Relaxed surfaces of CsSi4Ta16Te16 (P422)

Miller indices refer to the conventional cell with roughly a = 14.7 Å, c = 4.8 Å. A slab's termination, or an adsorbate's site, needn't be the most stable one. Unless it was free, the lattice is the bulk crystal's, which may come from another functional.

A (211) slab (5 Cs, 20 Si, 80 Ta and 80 Te atoms), relaxed in r2SCAN+rVV10 with the first 55 atoms held:
185
Lattice="15.5189 0 0 -2.981 17.3592 0 0 0 38.5225" pbc="T T F"
Ta 12.676 2.648 16.445
Te 4.913 12.121 16.52
Te 12.711 12.132 16.537
Te 9.879 14.841 16.738
Te 2.112 14.79 16.772
Ta -0.155 13.088 16.957
Ta 0.59 8.306 17.231
Si 10.302 2.161 17.325
Ta 7.929 3.166 17.28
Si 1.052 10.84 17.325
Ta 10.758 4.695 17.418
Ta 3.426 9.841 17.367
Ta 8.522 17.271 17.692
Te -1.498 15.502 17.921
Te 6.254 15.556 17.89
Te 6.461 0.887 18.13
Te 14.144 0.873 18.108
Ta -1.322 10.358 18.201
Ta 2.681 12.527 18.392
Te 13.398 4.64 18.464
Te 5.716 4.653 18.485
Te 10.622 7.334 18.71
Te 2.858 7.383 18.673
Ta 8.356 5.614 18.901
Ta 9.101 0.832 19.176
Ta -2.067 13.044 19.227
Ta 11.93 2.361 19.314
Si 9.557 3.365 19.269
Si 0.307 12.045 19.269
Cs 8.066 12.045 19.269
Ta 0.769 14.579 19.363
Ta 1.514 9.797 19.637
Te 7.002 8.04 19.85
Te -0.753 8.096 19.822
Ta 7.184 2.878 20.148
Te 4.165 10.757 20.063
Te 11.968 10.761 20.068
Ta 11.185 5.057 20.332
Te 3.422 14.53 20.406
Te 11.22 14.541 20.423
Te 8.388 17.25 20.624
Te 0.622 17.199 20.658
Ta -1.645 15.497 20.843
Ta -0.9 10.715 21.118
Si 8.812 4.57 21.212
Ta 6.438 5.575 21.167
Si -0.438 13.249 21.212
Ta 9.267 7.104 21.304
Ta 1.936 12.25 21.254
Ta 10.013 2.321 21.578
Te -0.008 0.552 21.808
Te 7.745 0.605 21.777
Te 4.97 3.296 22.016
Te 12.653 3.282 21.995
Ta 12.707 12.767 22.088
Te 11.528 0.732 8.234
Te 0.473 6.963 8.586
Te 5.123 9.472 8.679
Ta 2.708 8.382 9.366
Si 10.292 14.62 9.548
Ta 7.985 15.694 9.576
Ta 10.728 17.116 9.701
Cs 12.075 5.741 10.089
Te 1.413 10.695 10.142
Te 6.47 13.46 10.357
Te 5.76 17.167 10.647
Ta 1.557 5.554 10.683
Te -2.176 17.04 10.705
Ta 5.62 7.833 10.806
Te 13.711 2.395 10.866
Ta 11.367 0.776 11.113
Si 3.354 7.083 11.352
Ta 9.046 13.428 11.417
Ta 0.933 8.172 11.508
Te 2.52 3.192 11.644
Ta 3.707 9.717 11.613
Ta 11.827 14.863 11.574
Si 9.53 15.906 11.565
Te 7.095 5.75 11.788
Te 10.002 3.212 12.069
Ta 4.474 5.037 12.144
Te -0.575 5.859 12.429
Ta 7.162 15.414 12.371
Ta 14.183 0.192 12.565
Te -1.345 9.665 12.647
Te 6.433 9.762 12.613
Te 11.266 12.421 12.826
Te 3.58 12.381 12.865
Ta 1.323 10.639 13.067
Ta 9.437 0.745 13.379
Ta 2.126 5.919 13.394
Si 2.55 8.409 13.435
Si 8.813 17.1 13.447
Ta 12.27 2.258 13.521
Ta 4.891 7.457 13.49
Ta 9.987 14.824 13.819
Te -0.019 13.074 14.013
Te 7.719 13.131 13.965
Te 12.641 15.737 14.184
Ta 0.191 7.927 14.33
Te 4.952 15.851 14.25
Ta 4.163 10.113 14.487
Te 7.213 2.243 14.563
Te 14.911 2.215 14.579
Te 12.116 4.909 14.806
Te 4.403 4.971 14.9
Ta 9.852 3.202 15.01
Cs 9.842 9.36 15.111
Ta -0.579 10.625 15.343
Ta 7.603 15.783 15.284
Si 11.05 0.955 15.382
Si 1.799 9.633 15.385
Ta 10.44 17.295 15.42
Ta 2.253 12.167 15.471
Ta 3.026 7.401 15.751
Te 8.486 5.621 15.948
Te 0.769 5.668 15.985
Te 13.468 8.331 16.195
Te 5.691 8.383 16.17
Ta 8.671 0.476 16.26
Te 4.206 7.084 22.331
Ta 1.191 14.923 22.288
Te 11.911 7.043 22.355
Te 1.364 9.797 22.575
Te 9.152 9.767 22.57
Ta 6.87 8.039 22.772
Ta 7.604 3.256 23.071
Si 8.063 5.784 23.147
Ta 11.957 15.467 23.118
Ta 10.43 4.77 23.201
Si -1.192 14.45 23.157
Cs 6.597 14.652 23.337
Ta -0.714 16.978 23.267
Ta 0.006 12.202 23.53
Te 5.535 10.502 23.587
Te 13.252 10.51 23.714
Te 10.431 13.191 23.943
Ta 5.682 5.337 24.024
Te 2.66 13.156 23.999
Ta 9.677 7.483 24.203
Te 1.948 16.906 24.31
Te 9.749 17.058 24.332
Te 2.155 2.249 24.606
Te 9.851 2.313 24.559
Ta 15.395 0.578 24.717
Ta 4.971 8.021 24.999
Ta 13.081 13.146 25.008
Si 7.291 7.025 25.07
Ta 7.771 9.505 25.144
Si -1.941 15.658 25.093
Ta 0.412 14.647 25.164
Ta 8.488 4.778 25.468
Te 14.14 2.976 25.7
Te 6.186 3.093 25.668
Te 3.406 5.726 25.848
Te 11.152 5.714 25.89
Ta 11.174 15.227 25.961
Ta -0.288 17.324 26.194
Te 10.462 9.489 26.269
Ta 5.407 10.422 26.347
Te -0.197 12.183 26.458
Te 2.783 9.754 26.657
Ta 6.113 5.751 26.903
Te 7.415 12.203 26.873
Ta 13.549 0.56 26.956
Ta 8.905 7.211 26.985
Si -2.664 16.849 26.976
Ta 0.814 1.966 27.132
Si 6.491 8.355 27.134
Cs 7.453 0.142 27.353
Ta -1.527 14.611 27.421
Te 11.661 13.008 27.646
Ta 4.194 7.64 27.656
Te 8.99 15.75 27.805
Ta 8.276 9.817 27.948
Te 1.102 15.545 27.937
Te 3.398 1.92 28.215
Te 8.405 4.815 28.457
Ta 11.619 15.631 28.808
Si 15.063 0.774 28.99
Ta -1.135 17.062 28.975
Ta 7.115 7.179 29.186
Te 4.707 5.997 29.768
Te -1.733 14.667 30.291
Te 8.749 8.926 30.464

A (311) slab (4 Cs, 16 Si, 64 Ta and 64 Te atoms), relaxed in r2SCAN+rVV10 with the first 88 atoms held:
148
Lattice="15.5189 0 0 -4.4714 20.1467 0 0 0 33.1005" pbc="T T F"
Ta 14.166 2.689 12.587
Ta 4.171 12.758 12.592
Ta 10.165 0.515 12.827
Ta 0.169 10.593 12.823
Ta 12.248 4.885 13.147
Ta 2.259 14.959 13.148
Ta 9.419 3.358 13.307
Ta -0.576 13.427 13.311
Si 11.793 2.381 13.545
Si 1.798 12.454 13.545
Cs 9.557 12.454 13.545
Te 12.112 7.724 13.905
Te 4.348 7.765 13.859
Te 2.112 17.779 13.914
Te 9.879 17.823 13.871
Te -0.63 5.033 14.184
Te 7.206 5.05 14.202
Te -2.808 15.126 14.197
Te 4.913 15.112 14.182
Ta 12.994 0.245 14.338
Ta 3.005 10.32 14.34
Ta 9.846 6.073 14.425
Ta -0.155 16.145 14.424
Te 0.115 1.269 14.562
Te 7.951 1.286 14.58
Te -2.061 11.348 14.577
Te 5.656 11.344 14.573
Te 0.737 8.686 14.85
Te 8.492 8.637 14.888
Te -1.498 18.7 14.905
Te 6.254 18.746 14.864
Si 11.047 3.938 15.219
Si 1.052 14.011 15.219
Ta 13.421 2.961 15.458
Ta 3.426 13.039 15.453
Ta 10.592 1.434 15.618
Ta 0.59 11.506 15.616
Ta 12.676 5.803 15.936
Ta 2.681 15.871 15.941
Ta 8.674 3.629 16.176
Ta -1.322 13.707 16.172
Ta 10.758 7.998 16.496
Ta 0.769 18.073 16.497
Ta 7.929 6.472 16.656
Ta -2.067 16.54 16.66
Si 10.302 5.494 16.894
Si 0.307 15.568 16.894
Cs 8.066 15.568 16.894
Te 12.86 0.79 17.22
Te 2.858 10.879 17.208
Te 5.093 0.746 17.263
Te 10.622 10.837 17.254
Te 13.398 8.146 17.533
Te 3.422 18.226 17.531
Te 11.22 18.239 17.545
Te 5.716 8.163 17.551
Ta 11.503 3.358 17.687
Ta 1.514 13.433 17.688
Ta 8.356 9.187 17.774
Ta -1.645 19.259 17.773
Te 6.461 4.399 17.929
Te 14.144 4.382 17.911
Te 4.165 14.458 17.922
Te 11.968 14.462 17.926
Te 9.235 1.713 18.213
Te -0.753 11.799 18.199
Te 7.002 11.75 18.237
Te 1.483 1.667 18.253
Si 9.557 7.051 18.568
Si -0.438 17.124 18.568
Ta 11.93 6.074 18.806
Ta 1.936 16.152 18.802
Ta 9.101 4.547 18.967
Ta -0.9 14.62 18.965
Ta 11.185 8.916 19.285
Ta 1.191 18.985 19.29
Ta 7.184 6.742 19.525
Ta -2.812 16.82 19.521
Ta 3.75 1.04 19.846
Ta 9.267 11.112 19.844
Ta 6.438 9.585 20.005
Ta -3.557 19.654 20.009
Si 8.812 8.608 20.243
Si -1.183 18.681 20.243
Cs 6.576 18.681 20.243
Te 11.369 3.904 20.569
Te 1.367 13.992 20.557
Te 9.131 13.951 20.603
Te 1.768 11.914 8.078
Te 11.516 2.345 8.253
Ta 13.712 1.707 9.874
Ta 3.732 12.045 9.947
Ta 10.989 0.25 10.031
Cs 12.38 8.158 10.148
Ta 0.921 10.278 10.107
Te 0.666 7.577 10.191
Si 8.843 19.365 10.216
Te 13.644 4.528 10.508
Te 6.366 11.56 10.579
Te 3.601 14.729 10.55
Te 8.739 1.875 10.799
Te -1.338 11.828 10.763
Te 0.804 1.87 10.875
Ta 11.346 2.953 11.063
Ta 1.358 12.975 11.114
Te 5.05 18.346 11.251
Te 9.957 5.526 11.532
Te -0.017 15.539 11.505
Si 2.634 10.774 11.765
Si 12.523 0.862 11.927
Ta 10.371 20.018 12.156
Ta 4.892 9.996 12.329
Ta 7.63 18.545 12.301
Ta 2.032 8.483 12.391
Te 3.568 3.798 20.635
Te 6.359 1.223 20.917
Te 14.264 1.183 20.931
Te 11.991 11.258 20.894
Ta 9.995 6.494 21.046
Ta 6.893 12.225 20.981
Ta 0.017 16.55 21.041
Ta 1.369 2.142 21.12
Te 12.656 7.499 21.281
Te 4.867 7.641 21.322
Te 2.691 17.554 21.268
Te 10.46 17.633 21.338
Te 7.701 4.912 21.629
Te -2.255 14.904 21.551
Si 2.568 0.047 21.867
Si 8.035 10.327 22.016
Ta 10.427 9.201 22.07
Te 4.453 12.258 22.165
Ta 0.451 19.267 22.16
Ta 7.618 7.759 22.292
Ta -2.396 17.73 22.321
Ta 9.818 11.974 22.462
Ta 4.13 1.889 22.609
Ta 5.711 9.919 22.695
Ta -4.212 19.947 22.854
Si 1.793 1.68 23.598
Te -0.151 17.159 23.949
Te 9.918 7.122 23.968
Ta 8.693 9.586 24.26
Ta -1.485 19.687 24.301
Te 5.592 0.536 24.573
Te -3.707 18.069 24.857
Te 6.257 8.704 25.075
Te 10.335 11.559 25.103

A (111) slab (3 Cs, 12 Si, 48 Ta and 48 Te atoms), relaxed in r2SCAN+rVV10 with the first 52 atoms held:
111
Lattice="15.5189 0 0 1.4905 15.4472 0 0 0 30.373" pbc="T T F"
Te 15.634 2.227 12.545
Te 7.951 2.22 12.568
Te 8.637 9.942 12.552
Te 16.439 9.94 12.558
Ta 14.166 4.647 12.793
Ta 7.152 12.364 12.791
Si 11.793 3.663 13.003
Si 4.778 11.386 13.003
Cs 12.538 11.386 13.003
Ta 10.592 1.394 13.214
Ta 3.571 9.118 13.212
Te 13.603 7.364 13.448
Te 6.584 15.071 13.437
Te 5.839 7.425 13.461
Te 14.35 15.131 13.453
Ta 9.419 4.356 13.732
Ta 2.405 12.073 13.73
Ta 13.421 2.293 14.458
Ta 6.407 10.023 14.46
Te 9.983 6.967 14.729
Te 2.973 14.671 14.728
Te 10.726 14.73 14.748
Te 2.228 7.025 14.752
Ta 12.248 5.255 14.976
Ta 5.24 12.978 14.978
Si 11.047 2.986 15.186
Si 4.033 10.71 15.186
Ta 8.674 2.002 15.395
Ta 1.659 9.732 15.397
Te 7.206 4.422 15.644
Te 14.889 4.429 15.621
Te 7.894 12.158 15.625
Te 15.692 12.152 15.644
Ta 11.503 0.557 15.913
Ta 4.495 8.281 15.915
Ta 9.846 4.738 16.643
Ta 2.826 12.462 16.641
Te 6.461 0.866 16.936
Te 14.144 0.874 16.912
Te 7.146 8.589 16.92
Te 14.949 8.587 16.925
Ta 12.676 3.293 17.161
Ta 5.662 11.01 17.159
Si 10.302 2.309 17.37
Si 3.288 10.033 17.37
Cs 11.047 10.033 17.37
Ta 9.101 0.04 17.582
Ta 2.081 7.765 17.58
Te 12.112 6.011 17.815
Te 4.348 6.071 17.828
Te 5.093 13.718 17.805
Te 12.86 13.777 17.821
Te 9.856 3.764 7.905
Te 14.555 1.882 8.079
Te 2.488 11.361 8.199
Cs 14.855 13.658 8.372
Si 6.315 12.769 8.628
Ta 5.086 10.548 8.916
Ta 12.114 2.68 9.011
Te 7.308 8.847 9.098
Ta 3.982 13.418 9.42
Ta 10.786 5.698 9.592
Te 11.742 8.268 9.805
Ta 7.829 11.382 10.138
Ta 14.857 3.538 10.242
Te 10.797 0.583 10.311
Te 3.738 8.434 10.305
Te 3.048 0.538 10.368
Si 12.605 4.41 10.668
Te 0.765 5.826 10.746
Ta 6.728 14.261 10.661
Ta 13.677 6.611 10.818
Si 5.51 12.054 10.888
Ta 10.221 3.365 11.048
Ta 3.148 11.112 11.015
Te 1.724 13.577 11.227
Te 8.636 5.787 11.303
Te 9.351 13.462 11.258
Ta 5.989 9.635 11.535
Ta 12.965 1.937 11.609
Ta 11.334 6.049 12.296
Ta 4.332 13.833 12.274
Ta 7.917 2.993 18.096
Ta 16.479 10.717 18.086
Ta 11.929 0.931 18.83
Ta 4.886 8.706 18.803
Te 1.475 13.39 19.067
Te 9.287 13.422 19.117
Te 8.451 5.561 19.159
Ta 3.734 11.59 19.308
Ta 10.747 3.9 19.356
Si 9.571 1.647 19.487
Ta 15.706 8.438 19.557
Ta 7.255 0.66 19.718
Te 0.671 5.754 19.659
Si 2.477 9.307 19.726
Te 5.763 3.007 20.01
Te 6.448 10.822 20.005
Te 13.354 3.044 20.054
Ta 3.093 6.956 20.086
Ta 11.504 14.723 20.241
Te 14.253 10.571 20.486
Ta 1.379 11.247 20.792
Ta 8.381 3.314 20.961
Ta 4.291 9.728 21.34
Te 14.083 14.987 21.265
Ta 11.112 1.915 21.463
Si 8.783 0.922 21.748
Te 5.227 7.201 21.767
Te 10.581 4.577 22.144
Te 3.339 11.988 22.539
